Relaxed structures from a DFT study of the coincidence interface of Al3Sc(111) with Ru(0001)

They can include metastable forms and reference structures, such as a clean host or a free molecule. Learned potentials proposed many of the starting structures, and made any amorphous part.

A slab (Al45Ru52Sc15), relaxed in r2SCAN with the first 13 atoms held:
112
Lattice="8.6688 5.0049 0 -8.6688 5.0049 0 0 0 28.8138" pbc="T T F"
Ru 0 0 22.814
Ru 2 1.925 22.814
Ru -0.667 2.695 22.814
Ru -3.334 3.465 22.814
Ru 4.001 3.85 22.814
Ru -6.001 4.235 22.814
Ru 1.334 4.62 22.814
Ru -1.334 5.39 22.814
Ru 6.001 5.775 22.814
Ru -4.001 6.16 22.814
Ru 3.334 6.545 22.814
Ru 0.667 7.315 22.814
Ru -2 8.085 22.814
Al -2.455 1.765 4.888
Al 0.401 1.762 4.879
Al -3.915 4.291 4.897
Al 1.865 4.295 4.873
Al -5.337 6.765 4.894
Al -2.489 6.769 4.886
Al 0.442 6.77 4.882
Al 3.294 6.769 4.887
Al -1.024 9.307 4.884
Sc -6.801 4.277 5.044
Sc -1.026 4.278 5.02
Sc 4.755 4.274 5.037
Al -1.029 2.579 7.312
Al -8.278 5.125 7.326
Al -2.499 5.124 7.332
Al 0.441 5.12 7.32
Al 3.283 5.123 7.326
Al 6.215 5.125 7.333
Al -3.912 7.572 7.332
Al 1.862 7.59 7.338
Sc -3.927 2.601 7.439
Sc 1.862 2.61 7.415
Al -5.337 5.12 7.359
Sc -1.015 7.619 7.416
Sc -1.036 0.948 9.727
Al -2.484 3.44 9.72
Al 0.419 3.444 9.722
Al 3.331 3.466 9.712
Al -6.819 5.939 9.731
Al -1.01 5.923 9.706
Sc 1.878 5.948 9.724
Al -2.44 8.437 9.722
Al -5.376 3.43 9.786
Sc -3.913 5.948 9.8
Al 4.743 5.949 9.78
Al 0.435 8.439 9.765
Al 3.142 1.873 12.004
Sc -1.091 4.204 12.021
Sc 4.865 4.189 12.05
Al 1.896 4.271 12.042
Al -2.559 1.757 12.09
Al 0.365 1.791 12.136
Al -3.996 4.121 12.096
Sc -6.845 4.341 12.124
Al 0.459 6.698 12.12
Al -2.273 6.807 12.088
Al -0.989 9.273 12.097
Sc 3.308 6.608 13.378
Sc -4.058 6.165 14.245
Al 1.952 1.849 14.543
Al -0.65 2.691 14.548
Al -2.081 8.191 14.525
Al -0.006 0.017 14.563
Al -3.273 3.396 14.598
Al 3.865 3.919 14.636
Al 1.325 4.702 14.621
Sc -1.296 5.51 14.645
Al 5.862 5.728 14.582
Al 0.805 7.437 14.634
Al -5.917 4.15 14.748
Ru -1.128 1.155 16.569
Ru 3.548 2.289 16.602
Ru 0.896 3.076 16.569
Ru 5.551 4.224 16.637
Ru -4.385 4.641 16.63
Ru 2.888 5.062 16.634
Ru -7.121 5.39 16.629
Ru -2.5 6.607 16.648
Ru 4.839 6.93 16.594
Ru -0.472 8.444 16.557
Ru -1.782 3.815 16.654
Ru 0.274 5.796 16.668
Ru 2.258 7.658 16.672
Ru 1.998 1.919 18.709
Ru -0.65 2.684 18.698
Ru -3.333 3.456 18.722
Ru 3.984 3.848 18.705
Ru -5.998 4.238 18.713
Ru 1.341 4.6 18.716
Ru 8.657 4.998 18.685
Ru -1.338 5.395 18.708
Ru 5.998 5.786 18.694
Ru -4.007 6.166 18.72
Ru 3.345 6.541 18.741
Ru 0.663 7.34 18.725
Ru -1.995 8.089 18.731
Ru -1.111 1.15 20.797
Ru 3.55 2.311 20.805
Ru 0.888 3.077 20.804
Ru -1.773 3.847 20.801
Ru 5.554 4.239 20.795
Ru -4.44 4.623 20.804
Ru 2.888 4.998 20.806
Ru -7.119 5.389 20.8
Ru 0.221 5.775 20.797
Ru -2.446 6.545 20.804
Ru 4.897 6.926 20.809
Ru 2.226 7.704 20.807
Ru -0.445 8.475 20.807

A slab (Al33Ru52Sc11), relaxed in r2SCAN with the first 13 atoms held:
96
Lattice="8.6688 5.0049 0 -8.6688 5.0049 0 0 0 28.8138" pbc="T T F"
Ru 1.993 1.922 22.814
Ru -0.674 2.692 22.814
Ru -3.342 3.462 22.814
Ru 3.994 3.847 22.814
Ru -6.009 4.232 22.814
Ru 1.326 4.617 22.814
Ru 8.661 5.002 22.814
Ru -1.341 5.387 22.814
Ru 5.994 5.772 22.814
Ru -4.008 6.157 22.814
Ru 3.327 6.542 22.814
Ru 0.659 7.312 22.814
Ru -2.008 8.082 22.814
Al 0.974 1.524 7.312
Al -6.222 3.969 7.298
Al -3.406 3.978 7.297
Al -0.412 3.975 7.296
Al 2.403 3.981 7.312
Al 5.337 3.987 7.324
Al 3.872 6.519 7.321
Al -1.913 6.558 7.307
Al -0.505 8.986 7.324
Sc -1.911 1.5 7.51
Sc -4.807 6.496 7.474
Sc 0.98 6.492 7.487
Al -4.794 4.785 9.749
Sc -1.893 4.811 9.732
Al -3.377 2.32 9.807
Al -0.444 2.322 9.802
Al 2.423 2.34 9.793
Sc -7.683 4.849 9.8
Al 0.979 4.795 9.779
Sc 3.859 4.832 9.845
Al 6.747 4.786 9.798
Al 2.435 7.346 9.783
Al -3.316 7.353 9.755
Al -0.494 7.363 9.766
Al -3.32 5.642 11.995
Sc 0.975 3.15 12.141
Al -0.495 5.652 12.149
Al 0.951 8.236 12.104
Al -0.534 0.675 12.231
Sc -4.824 3.153 12.158
Al -1.915 3.158 12.21
Al 3.886 3.162 12.213
Al -6.225 5.672 12.232
Al 2.397 5.656 12.232
Al 5.338 5.671 12.287
Sc -1.915 8.143 12.255
Sc -4.196 6.392 14.547
Sc 0.685 6.857 14.534
Al 0.689 1.42 14.572
Al -3.223 3.4 14.642
Al 2.505 3.728 14.588
Al -6.108 4.147 14.611
Al -0.476 4.107 14.576
Al 3.632 6.382 14.629
Ru -1.113 1.111 16.611
Ru 3.496 2.399 16.647
Ru 0.877 3.069 16.582
Ru 5.577 4.209 16.631
Ru -4.458 4.592 16.611
Ru -7.109 5.372 16.629
Ru -2.356 6.584 16.615
Ru 2.25 7.679 16.627
Ru -0.524 8.506 16.616
Ru -1.806 3.862 16.668
Ru 2.881 5.026 16.653
Ru 0.152 5.67 16.663
Ru 4.92 6.915 16.678
Ru -0.008 0.006 18.678
Ru 1.994 1.915 18.709
Ru -0.681 2.665 18.689
Ru -3.352 3.461 18.736
Ru 4.014 3.857 18.703
Ru -6.003 4.23 18.721
Ru 1.328 4.616 18.725
Ru -1.36 5.397 18.74
Ru 6.015 5.761 18.705
Ru -4.009 6.159 18.672
Ru 3.327 6.55 18.735
Ru 0.658 7.312 18.679
Ru -2.02 8.075 18.671
Ru -1.115 1.15 20.804
Ru 3.552 2.305 20.796
Ru 0.874 3.072 20.793
Ru -1.783 3.841 20.804
Ru 5.554 4.228 20.807
Ru -4.454 4.628 20.803
Ru 2.882 5 20.804
Ru -7.123 5.381 20.801
Ru 0.219 5.78 20.8
Ru -2.464 6.548 20.803
Ru 4.888 6.922 20.806
Ru 2.21 7.697 20.803
Ru -0.448 8.465 20.792

A slab (Al39Ru52Sc13), relaxed in r2SCAN with the first 13 atoms held:
104
Lattice="8.6688 5.0049 0 -8.6688 5.0049 0 0 0 28.8138" pbc="T T F"
Ru 1.996 1.921 22.814
Ru -0.672 2.691 22.814
Ru -3.339 3.461 22.814
Ru 3.996 3.846 22.814
Ru -6.006 4.231 22.814
Ru 1.329 4.616 22.814
Ru -1.338 5.386 22.814
Ru 5.997 5.771 22.814
Ru -4.006 6.156 22.814
Ru 3.329 6.541 22.814
Ru 0.662 7.311 22.814
Ru -2.005 8.081 22.814
Ru -0.005 10.006 22.814
Al -0.97 1.065 5.799
Al -5.317 3.528 5.789
Al -2.373 3.521 5.837
Al 0.421 3.525 5.83
Al 3.408 3.518 5.842
Al 1.915 6.098 5.833
Al -2.459 8.516 5.844
Al 0.493 8.525 5.77
Sc -6.751 6.038 5.944
Al -3.855 6.088 5.862
Sc 4.818 6.032 5.991
Sc -0.975 6.052 6.053
Al 0.469 1.888 8.25
Al -6.757 4.319 8.188
Al -2.365 1.859 8.274
Sc -3.855 4.349 8.306
Al -0.968 4.339 8.311
Al 4.804 4.308 8.342
Sc 1.899 4.413 8.285
Al 3.399 6.849 8.289
Al -5.277 6.928 8.275
Al 0.479 6.876 8.333
Sc -0.961 9.347 8.285
Al -2.453 6.89 8.402
Al -5.507 5.355 10.461
Sc 2.019 7.734 10.548
Al 1.916 2.781 10.587
Al -8.175 5.259 10.57
Al -3.82 2.555 10.694
Sc -0.936 2.724 10.674
Al 6.194 5.139 10.66
Al -2.343 5.175 10.683
Al 3.384 5.193 10.754
Al 0.547 5.235 10.861
Al -0.979 7.693 10.929
Sc -3.895 7.588 11.037
Al -4.314 4.498 12.531
Al -1.063 0.821 12.72
Al 0.762 8.713 12.739
Sc 1.923 1.695 13.255
Sc -1.288 5.339 13.435
Sc 3.214 6.633 13.538
Sc -2 8.254 14.051
Al 3.882 3.828 14.543
Al -0.62 2.694 14.597
Al 1.328 4.558 14.594
Al -3.998 6.194 14.599
Al -3.318 3.458 14.677
Al -5.983 4.265 14.696
Al 5.856 5.81 14.697
Al 0.601 7.209 14.772
Al 0.073 0.052 14.854
Ru 3.514 2.307 16.602
Ru 0.924 3.031 16.616
Ru -1.749 3.883 16.601
Ru 5.547 4.199 16.597
Ru 2.896 5.044 16.59
Ru 0.17 5.716 16.641
Ru -2.392 6.547 16.555
Ru 4.828 6.929 16.644
Ru 2.26 7.674 16.617
Ru -1.141 1.177 16.677
Ru -4.432 4.636 16.671
Ru -7.056 5.428 16.694
Ru -0.492 8.458 16.671
Ru 2.01 1.939 18.743
Ru -0.663 2.709 18.703
Ru -3.32 3.459 18.71
Ru 3.985 3.845 18.691
Ru -6.005 4.215 18.722
Ru 1.339 4.609 18.696
Ru -1.352 5.393 18.711
Ru 5.979 5.762 18.712
Ru -3.988 6.185 18.696
Ru 3.318 6.531 18.723
Ru 0.675 7.3 18.701
Ru -2.028 8.074 18.703
Ru -0.002 10.004 18.724
Ru -1.121 1.157 20.798
Ru 3.563 2.312 20.805
Ru 0.883 3.081 20.806
Ru -1.781 3.847 20.806
Ru 5.547 4.226 20.799
Ru -4.442 4.622 20.792
Ru 2.884 4.998 20.805
Ru -7.115 5.384 20.809
Ru 0.218 5.767 20.796
Ru -2.451 6.544 20.805
Ru 4.882 6.927 20.804
Ru 2.215 7.693 20.809
Ru -0.452 8.461 20.8

A slab (Al42Ru52Sc14), relaxed in r2SCAN with the first 13 atoms held:
108
Lattice="8.6688 5.0049 0 -8.6688 5.0049 0 0 0 28.8138" pbc="T T F"
Ru 0 0 22.814
Ru 2 1.925 22.814
Ru -0.667 2.695 22.814
Ru -3.334 3.465 22.814
Ru 4.001 3.85 22.814
Ru -6.001 4.235 22.814
Ru 1.334 4.62 22.814
Ru -1.334 5.39 22.814
Ru 6.001 5.775 22.814
Ru -4.001 6.16 22.814
Ru 3.334 6.545 22.814
Ru 0.667 7.315 22.814
Ru -2 8.085 22.814
Al -1.37 1.918 5.017
Al -5.721 4.377 5.003
Al -2.792 4.375 5.028
Al 0.045 4.37 5.021
Al 2.987 4.371 5.003
Al 5.827 4.364 5.008
Al -4.259 6.906 5.01
Al 1.527 6.924 5.016
Al 0.101 9.378 5.006
Sc 1.517 1.885 5.192
Sc -1.369 6.885 5.191
Sc 4.413 6.89 5.178
Al 4.409 5.194 7.448
Al -2.794 2.731 7.486
Al 0.037 2.739 7.475
Al 2.98 2.728 7.464
Al -7.15 5.184 7.452
Al -1.374 5.195 7.497
Sc 1.515 5.226 7.529
Sc 7.297 5.214 7.531
Al -2.835 7.728 7.47
Al 0.087 7.729 7.467
Al 2.951 7.735 7.461
Sc -4.258 5.219 7.567
Sc 4.398 3.557 9.794
Sc 1.528 8.548 9.799
Al 0.117 1.073 9.895
Al 1.496 3.518 9.909
Al -4.266 3.576 9.944
Sc -1.4 3.561 9.896
Al 0.067 6.038 9.933
Al -5.744 6.066 9.925
Al 2.988 6.064 9.857
Al 5.872 6.054 9.893
Al -1.364 8.525 9.881
Al -2.822 6.06 9.951
Al 5.771 4.303 12.13
Al 1.56 6.975 12.125
Al -1.223 1.826 12.244
Al 2.88 4.32 12.176
Al -4.416 6.923 12.185
Al 0.152 9.492 12.163
Al 0.117 4.296 12.32
Al -5.74 4.486 12.283
Sc 4.474 6.831 12.298
Al -2.826 4.381 12.414
Sc -1.343 6.919 12.427
Sc 1.593 1.864 14.314
Sc 7.099 4.782 14.53
Sc 1.718 5.571 14.53
Al 1.009 8.54 14.547
Al -2.229 2.592 14.614
Al -4.955 3.296 14.642
Al 4.192 3.887 14.56
Al -3.929 6.046 14.636
Al -1.22 5.132 14.692
Ru -1.077 1.249 16.62
Ru 3.552 2.306 16.567
Ru 0.866 3.124 16.594
Ru -7.169 5.348 16.557
Ru -2.4 6.567 16.593
Ru 4.883 6.902 16.553
Ru 2.205 7.69 16.612
Ru -0.439 8.445 16.65
Ru -1.775 3.833 16.714
Ru 5.551 4.203 16.664
Ru -4.45 4.621 16.664
Ru 2.949 4.956 16.663
Ru 0.198 5.802 16.677
Ru 1.986 1.922 18.647
Ru -0.004 0.008 18.685
Ru -0.639 2.688 18.741
Ru -3.359 3.439 18.703
Ru 4.001 3.833 18.739
Ru -6.009 4.253 18.702
Ru 1.335 4.615 18.707
Ru -1.349 5.413 18.744
Ru 5.997 5.783 18.688
Ru -3.981 6.176 18.691
Ru 3.342 6.546 18.707
Ru 0.68 7.323 18.747
Ru -1.993 8.08 18.732
Ru -1.111 1.149 20.801
Ru 3.546 2.296 20.792
Ru 0.904 3.079 20.803
Ru -1.785 3.851 20.801
Ru 5.56 4.239 20.803
Ru -4.448 4.628 20.796
Ru 2.89 5.006 20.801
Ru -7.116 5.398 20.791
Ru 0.224 5.773 20.803
Ru -2.453 6.55 20.809
Ru 4.891 6.921 20.799
Ru 2.233 7.705 20.8
Ru -0.441 8.477 20.805

A slab (Al48Ru52Sc16), relaxed in r2SCAN with the first 13 atoms held:
116
Lattice="8.6688 5.0049 0 -8.6688 5.0049 0 0 0 28.8138" pbc="T T F"
Ru 1.994 1.921 22.814
Ru -0.673 2.691 22.814
Ru -3.341 3.461 22.814
Ru 3.995 3.846 22.814
Ru -6.008 4.231 22.814
Ru 1.327 4.616 22.814
Ru 8.662 5.001 22.814
Ru -1.34 5.386 22.814
Ru 5.995 5.771 22.814
Ru -4.007 6.156 22.814
Ru 3.328 6.541 22.814
Ru 0.66 7.311 22.814
Ru -2.007 8.081 22.814
Al -0.559 2.408 3.448
Al -4.929 4.849 3.446
Al -7.759 4.85 3.442
Al -1.973 4.858 3.437
Al 6.636 4.862 3.432
Al -3.453 7.41 3.429
Al 2.331 7.385 3.446
Al 0.875 4.862 3.453
Al 3.79 4.861 3.452
Sc -3.448 2.373 3.637
Sc 2.327 2.366 3.64
Sc -0.559 7.373 3.634
Al -4.921 3.207 5.907
Al -1.973 3.223 5.902
Al 0.869 3.22 5.924
Al 3.791 3.224 5.903
Al -6.343 5.678 5.913
Sc -3.461 5.704 5.943
Al -0.56 5.668 5.908
Al 5.215 5.689 5.906
Al -2.046 8.235 5.879
Al 0.92 8.222 5.903
Sc -0.562 0.712 5.96
Sc 2.328 5.702 6.046
Sc 5.192 4.067 8.233
Al 0.901 1.519 8.348
Sc -6.306 4.03 8.257
Al -3.421 4.01 8.31
Sc -0.544 4.009 8.281
Al -4.903 6.581 8.307
Al -1.979 6.586 8.281
Al -0.555 8.992 8.276
Al -2.003 1.536 8.364
Al 2.313 4.028 8.442
Al 3.772 6.537 8.424
Al 0.843 6.536 8.463
Al -7.896 4.758 10.538
Al 6.814 4.817 10.527
Al -4.71 5 10.475
Al -2.045 5.059 10.497
Al -3.404 7.426 10.607
Al -0.521 2.242 10.687
Al 2.272 7.206 10.702
Al 3.682 4.889 10.764
Sc -3.418 2.409 10.942
Al 0.847 4.81 10.886
Sc 2.333 2.248 10.982
Sc -0.63 7.214 11.967
Al -6.195 4.183 12.358
Al -1.351 3.915 12.622
Al 5.507 4.231 12.619
Sc -3.863 6.054 13.213
Sc -0.193 0.184 13.294
Sc 3.37 6.588 13.635
Sc 1.219 4.536 14.018
Al 2.035 1.825 14.553
Al -3.331 3.507 14.611
Al 0.684 7.389 14.6
Al -1.97 8.085 14.647
Al 3.974 3.773 14.671
Al -1.398 5.46 14.694
Al 5.993 5.803 14.688
Al -0.635 2.618 14.768
Al -5.978 4.259 14.825
Ru 3.565 2.246 16.618
Ru 0.934 3.099 16.617
Ru 2.852 5.043 16.553
Ru -7.188 5.409 16.634
Ru 0.237 5.755 16.611
Ru 4.832 6.936 16.594
Ru 2.22 7.629 16.614
Ru -0.435 8.51 16.635
Ru -1.098 1.096 16.656
Ru -1.795 3.847 16.667
Ru 5.555 4.222 16.664
Ru -4.391 4.667 16.652
Ru -2.497 6.554 16.651
Ru 2.005 1.919 18.704
Ru -0.66 2.686 18.712
Ru -3.355 3.449 18.71
Ru 3.969 3.846 18.691
Ru -6.008 4.231 18.693
Ru 1.339 4.621 18.696
Ru -1.329 5.399 18.71
Ru 5.981 5.789 18.707
Ru -4.011 6.163 18.748
Ru 3.33 6.523 18.706
Ru 0.652 7.314 18.695
Ru -1.991 8.079 18.714
Ru -0.008 9.999 18.746
Ru -1.124 1.154 20.807
Ru 3.545 2.314 20.806
Ru 0.889 3.081 20.798
Ru -1.783 3.845 20.797
Ru 5.544 4.233 20.791
Ru -4.456 4.61 20.804
Ru 2.882 4.999 20.801
Ru -7.114 5.385 20.805
Ru 0.221 5.77 20.8
Ru -2.446 6.544 20.809
Ru 4.879 6.926 20.809
Ru 2.216 7.695 20.793
Ru -0.448 8.459 20.812

A slab (Al36Ru52Sc12), relaxed in r2SCAN with the first 13 atoms held:
100
Lattice="8.6688 5.0049 0 -8.6688 5.0049 0 0 0 28.8138" pbc="T T F"
Ru -0.005 0.002 22.814
Ru 1.995 1.927 22.814
Ru -0.672 2.697 22.814
Ru -3.339 3.467 22.814
Ru 3.996 3.852 22.814
Ru -6.007 4.237 22.814
Ru 1.328 4.622 22.814
Ru -1.339 5.392 22.814
Ru 5.996 5.777 22.814
Ru -4.006 6.162 22.814
Ru 3.329 6.547 22.814
Ru 0.662 7.317 22.814
Ru -2.006 8.087 22.814
Al 0.348 0.314 7.17
Al -1.118 2.848 7.17
Al 4.662 2.852 7.154
Al -5.473 5.315 7.154
Al -2.539 5.315 7.154
Al 0.306 5.316 7.161
Al 3.239 5.315 7.161
Al 6.089 5.316 7.17
Al 1.774 7.856 7.161
Sc -4.005 2.826 7.316
Sc 1.773 2.825 7.316
Sc -1.118 7.831 7.316
Al 1.771 1.13 9.613
Al -5.487 3.682 9.6
Al -2.536 3.672 9.613
Al 0.308 3.669 9.618
Al 3.255 3.68 9.6
Al 6.084 3.676 9.613
Al -1.117 6.12 9.6
Al 4.665 6.14 9.618
Al 0.347 8.678 9.618
Sc -1.117 1.157 9.706
Sc -4.006 6.162 9.685
Sc 1.773 6.162 9.681
Al -2.551 1.992 12.041
Al 0.323 1.983 12.041
Al 3.242 1.986 12.009
Sc -6.913 4.514 12.021
Al -4.014 4.518 12.009
Sc -1.125 4.47 12.021
Al 1.793 4.509 11.999
Sc 4.688 4.499 12.021
Al 7.547 4.503 12.041
Al -2.578 6.978 12.009
Al 0.331 6.972 11.999
Al 3.195 7.007 11.999
Sc 1.903 2.819 14.334
Sc -4.066 2.942 14.334
Sc -1.187 7.721 14.334
Al 0.417 5.176 14.39
Al 3.306 5.481 14.39
Al 1.597 7.831 14.39
Al 0.243 0.257 14.517
Al -1.017 2.785 14.517
Al 4.731 2.874 14.523
Al -2.554 5.245 14.523
Al -5.527 5.364 14.523
Al 6.093 5.435 14.517
Ru -1.117 1.157 16.55
Ru 3.533 2.276 16.624
Ru 0.767 3.202 16.59
Ru -1.841 3.882 16.632
Ru 5.555 4.173 16.632
Ru -4.41 4.624 16.624
Ru -7.063 5.427 16.632
Ru -2.472 6.582 16.624
Ru 4.84 6.771 16.59
Ru -0.288 8.514 16.59
Ru 2.824 4.899 16.682
Ru 0.154 5.884 16.682
Ru 2.342 7.704 16.682
Ru 0.001 0.027 18.7
Ru 1.962 1.952 18.702
Ru -0.696 2.691 18.7
Ru -3.344 3.427 18.702
Ru 3.996 3.832 18.71
Ru -5.989 4.248 18.71
Ru 1.294 4.632 18.734
Ru -1.357 5.402 18.71
Ru 6.014 5.76 18.7
Ru -4.006 6.162 18.723
Ru 3.337 6.513 18.734
Ru 0.687 7.342 18.734
Ru -1.968 8.103 18.702
Ru -1.117 1.157 20.804
Ru 3.543 2.308 20.796
Ru 0.868 3.084 20.8
Ru -1.793 3.848 20.8
Ru 5.561 4.231 20.8
Ru -4.443 4.617 20.796
Ru 2.88 4.993 20.808
Ru -7.117 5.403 20.8
Ru 0.206 5.788 20.808
Ru -2.449 6.557 20.796
Ru 4.892 6.918 20.8
Ru 2.232 7.706 20.808
Ru -0.441 8.485 20.8

A slab (Al36Ru52Sc12), relaxed in r2SCAN with the first 13 atoms held:
100
Lattice="8.6688 5.0049 0 -8.6688 5.0049 0 0 0 28.8138" pbc="T T F"
Ru 1.995 1.923 22.814
Ru -0.673 2.693 22.814
Ru -3.34 3.463 22.814
Ru 3.995 3.848 22.814
Ru -6.007 4.233 22.814
Ru 1.328 4.618 22.814
Ru 8.663 5.003 22.814
Ru -1.34 5.388 22.814
Ru 5.996 5.773 22.814
Ru -4.007 6.158 22.814
Ru 3.328 6.543 22.814
Ru 0.661 7.313 22.814
Ru -2.006 8.083 22.814
Al -0.895 1.949 7.17
Al -5.252 4.413 7.17
Al -2.32 4.414 7.164
Al 0.528 4.412 7.167
Al 3.462 4.412 7.17
Al 6.309 4.414 7.164
Al -3.785 6.953 7.167
Al 1.995 6.951 7.164
Al 0.572 9.418 7.167
Sc 1.995 1.923 7.325
Sc -0.895 6.928 7.32
Sc 4.884 6.928 7.327
Al -2.322 2.774 9.621
Al 0.524 2.774 9.625
Al 3.467 2.771 9.625
Al -6.676 5.229 9.625
Al -0.899 5.226 9.606
Al 4.89 5.236 9.621
Al -2.367 7.783 9.606
Al 0.581 7.775 9.606
Al 3.416 7.769 9.621
Sc -3.789 5.258 9.696
Sc 1.998 5.256 9.696
Sc 7.775 5.265 9.696
Al 0.528 1.11 12.028
Al -3.823 3.593 12.028
Sc -0.918 3.632 12.022
Al 2.023 3.6 12.028
Sc 4.931 3.591 12.022
Al -5.237 6.065 12.028
Al -2.369 6.091 12.014
Al 0.567 6.07 12.014
Al 3.457 6.06 12.028
Al 6.349 6.126 12.028
Al -0.883 8.623 12.014
Sc 1.971 8.556 12.022
Sc -0.895 6.928 14.324
Sc 1.995 1.923 14.357
Sc 4.884 6.928 14.379
Al -0.869 2.204 14.494
Al -5.486 4.307 14.494
Al 3.67 4.263 14.494
Al 0.569 4.421 14.513
Al 6.566 4.55 14.453
Al -2.566 4.569 14.453
Al 1.983 6.661 14.453
Al -3.798 6.914 14.513
Al 0.544 9.449 14.513
Ru -1.171 1.048 16.598
Ru 3.54 2.363 16.603
Ru 0.841 3.042 16.603
Ru -1.765 3.773 16.632
Ru 5.476 4.254 16.632
Ru -4.334 4.624 16.598
Ru 2.82 5.102 16.598
Ru -7.066 5.369 16.603
Ru 0.246 5.824 16.588
Ru -2.422 6.492 16.588
Ru 2.273 7.752 16.632
Ru -0.509 8.469 16.588
Ru 4.884 6.928 16.82
Ru 1.995 1.923 18.711
Ru -0.661 2.654 18.711
Ru -3.307 3.489 18.745
Ru 3.955 3.857 18.711
Ru -5.979 4.263 18.711
Ru 1.311 4.606 18.702
Ru -1.316 5.377 18.689
Ru 6.002 5.731 18.745
Ru -4.009 6.178 18.702
Ru 3.289 6.558 18.745
Ru 0.659 7.339 18.689
Ru -2.028 8.068 18.689
Ru 0.013 10 18.702
Ru -1.104 1.143 20.806
Ru 3.546 2.311 20.803
Ru 0.883 3.073 20.803
Ru -1.762 3.849 20.807
Ru 5.54 4.214 20.807
Ru -4.449 4.635 20.806
Ru 2.868 4.996 20.806
Ru -7.114 5.39 20.803
Ru 0.216 5.779 20.788
Ru -2.446 6.54 20.788
Ru 4.884 6.928 20.811
Ru 2.205 7.717 20.807
Ru -0.456 8.465 20.788

A slab (Al45Ru52Sc15), relaxed in r2SCAN with the first 13 atoms held:
112
Lattice="8.6688 5.0049 0 -8.6688 5.0049 0 0 0 28.8138" pbc="T T F"
Ru 1.995 1.919 22.814
Ru -0.673 2.689 22.814
Ru -3.34 3.459 22.814
Ru 3.995 3.844 22.814
Ru -6.007 4.229 22.814
Ru 1.328 4.614 22.814
Ru -1.339 5.384 22.814
Ru 5.996 5.769 22.814
Ru -4.007 6.154 22.814
Ru 3.328 6.539 22.814
Ru 0.661 7.309 22.814
Ru -2.006 8.079 22.814
Ru -0.006 10.004 22.814
Al 0.35 0.304 4.805
Al -1.119 2.843 4.805
Al 4.663 2.843 4.802
Al -5.474 5.308 4.802
Al -2.54 5.306 4.802
Al 0.302 5.306 4.812
Al 3.242 5.305 4.812
Al 6.086 5.306 4.805
Al 1.773 7.852 4.812
Sc -4.006 2.817 4.969
Sc 1.772 2.817 4.969
Sc -1.117 7.823 4.969
Sc -1.117 1.149 7.329
Al 1.773 1.123 7.259
Al -5.473 3.666 7.259
Al -2.539 3.665 7.259
Al 0.304 3.663 7.26
Al 3.24 3.663 7.259
Al 6.084 3.665 7.259
Al -1.119 6.129 7.259
Al 4.664 6.128 7.26
Sc -4.007 6.154 7.323
Sc 1.773 6.154 7.326
Al 0.35 8.672 7.26
Al 1.77 4.473 9.65
Al 0.318 6.997 9.65
Al 3.229 6.993 9.65
Al -2.565 1.979 9.663
Al 0.325 1.988 9.663
Al 3.214 1.989 9.664
Sc -6.896 4.49 9.666
Al -4.01 4.481 9.664
Sc -1.121 4.484 9.666
Sc 4.666 4.483 9.666
Al 7.557 4.486 9.663
Al -2.556 6.988 9.664
Al 0.344 0.349 12.032
Sc -4.029 2.777 12.035
Al -1.154 2.815 12.032
Al 4.69 2.824 12.033
Sc 1.748 2.858 12.035
Al -5.471 5.341 12.033
Al -2.57 5.293 12.033
Al 0.298 5.317 12.016
Al 3.235 5.296 12.016
Al 6.128 5.29 12.032
Sc -1.07 7.823 12.035
Al 1.784 7.85 12.016
Sc 1.773 6.154 14.318
Sc -1.117 1.149 14.38
Sc -4.007 6.154 14.36
Al 1.795 1.435 14.499
Al -2.82 3.529 14.499
Al 3.228 3.649 14.513
Al -5.454 3.663 14.513
Al 0.105 3.796 14.455
Al 4.649 5.889 14.455
Al -1.125 6.146 14.513
Al -2.326 8.494 14.499
Al 0.564 8.778 14.455
Ru 3.509 2.269 16.602
Ru 0.901 2.999 16.635
Ru -1.666 3.851 16.599
Ru 5.486 4.328 16.599
Ru -4.4 4.596 16.602
Ru 2.911 5.051 16.588
Ru -7.172 5.279 16.599
Ru 0.248 5.72 16.588
Ru -2.461 6.593 16.602
Ru 4.941 6.977 16.635
Ru 2.159 7.692 16.588
Ru -0.525 8.487 16.635
Ru -1.117 1.149 16.824
Ru 2.007 1.88 18.71
Ru -0.641 2.717 18.747
Ru -3.312 3.489 18.71
Ru 3.979 3.832 18.703
Ru -5.988 4.221 18.703
Ru 1.352 4.603 18.69
Ru -1.342 5.405 18.703
Ru 5.956 5.783 18.747
Ru -4.007 6.154 18.71
Ru 3.326 6.565 18.69
Ru 0.64 7.294 18.69
Ru -2.046 8.089 18.71
Ru 0.002 9.963 18.747
Ru -1.117 1.149 20.812
Ru 3.55 2.299 20.803
Ru 0.906 3.075 20.807
Ru -1.783 3.862 20.805
Ru 5.536 4.222 20.805
Ru -4.446 4.617 20.803
Ru 2.884 5.006 20.788
Ru -7.104 5.374 20.805
Ru 0.222 5.766 20.788
Ru -2.455 6.543 20.803
Ru 4.873 6.944 20.807
Ru 2.212 7.691 20.788
Ru -0.461 8.445 20.807
